Relaxed structures: Nb6Mn7

In Nb6Mn7, every Mn atom was replaced by Ti, V or Re. Each began in the structure of Nb6Mn7, and the atoms and the lattice relaxed within its symmetry.

Nb6Mn7 (R-3m), relaxed in HSE06:
{"group": "R-3m", "cell": {"a": 4.795, "c": 26.797}, "sites": [["Mn", "3a", 0, 0, 0], ["Mn", "18h", 0.0035, 0.5018, 0.4073], ["Nb", "6c", 0, 0, 0.1668], ["Nb", "6c", 0, 0, 0.3488], ["Nb", "6c", 0, 0, 0.4501]]}

Nb6Ti7 (R-3m), relaxed in PBEsol:
{"group": "R-3m", "cell": {"a": 5.183, "c": 28.227}, "sites": [["Nb", "6c", 0, 0, 0.1651], ["Nb", "6c", 0, 0, 0.3524], ["Nb", "6c", 0, 0, 0.456], ["Ti", "3a", 0, 0, 0], ["Ti", "18h", 0.0056, 0.5028, 0.4099]]}

Nb6Ti7 (R-3m), relaxed in HSE06 (doubtful: it relaxed to a cell whose proportions differ from the given one's by over 8%):
{"group": "R-3m", "cell": {"a": 5.486, "c": 26.347}, "sites": [["Nb", "6c", 0, 0, 0.1658], ["Nb", "6c", 0, 0, 0.3538], ["Nb", "6c", 0, 0, 0.4528], ["Ti", "3a", 0, 0, 0], ["Ti", "18h", 0.0082, 0.5041, 0.4115]]}

Nb6V7 (R-3m), relaxed in HSE06:
{"group": "R-3m", "cell": {"a": 5.03, "c": 27.614}, "sites": [["Nb", "6c", 0, 0, 0.1674], ["Nb", "6c", 0, 0, 0.3516], ["Nb", "6c", 0, 0, 0.4552], ["V", "3a", 0, 0, 0], ["V", "18h", 0.0002, 0.5001, 0.4074]]}

Nb6Re7 (R-3m), relaxed in HSE06:
{"group": "R-3m", "cell": {"a": 5.159, "c": 28.013}, "sites": [["Nb", "6c", 0, 0, 0.1669], ["Nb", "6c", 0, 0, 0.3494], ["Nb", "6c", 0, 0, 0.4519], ["Re", "3a", 0, 0, 0], ["Re", "18h", 0.0037, 0.5019, 0.41]]}

Nb6Ti7 (R-3m), held on the lattice of Nb6Mn7, relaxed in PBEsol:
{"group": "R-3m", "cell": {"a": 4.812, "c": 26.579}, "sites": [["Nb", "6c", 0, 0, 0.165], ["Nb", "6c", 0, 0, 0.351], ["Nb", "6c", 0, 0, 0.4557], ["Ti", "3a", 0, 0, 0], ["Ti", "18h", 0.0075, 0.5038, 0.4095]]}

Nb6Ti7 (R-3m), held on the lattice of Nb6Mn7, relaxed in HSE06:
{"group": "R-3m", "cell": {"a": 4.796, "c": 26.786}, "sites": [["Nb", "6c", 0, 0, 0.1648], ["Nb", "6c", 0, 0, 0.3515], ["Nb", "6c", 0, 0, 0.4564], ["Ti", "3a", 0, 0, 0], ["Ti", "18h", 0.0082, 0.5041, 0.4096]]}
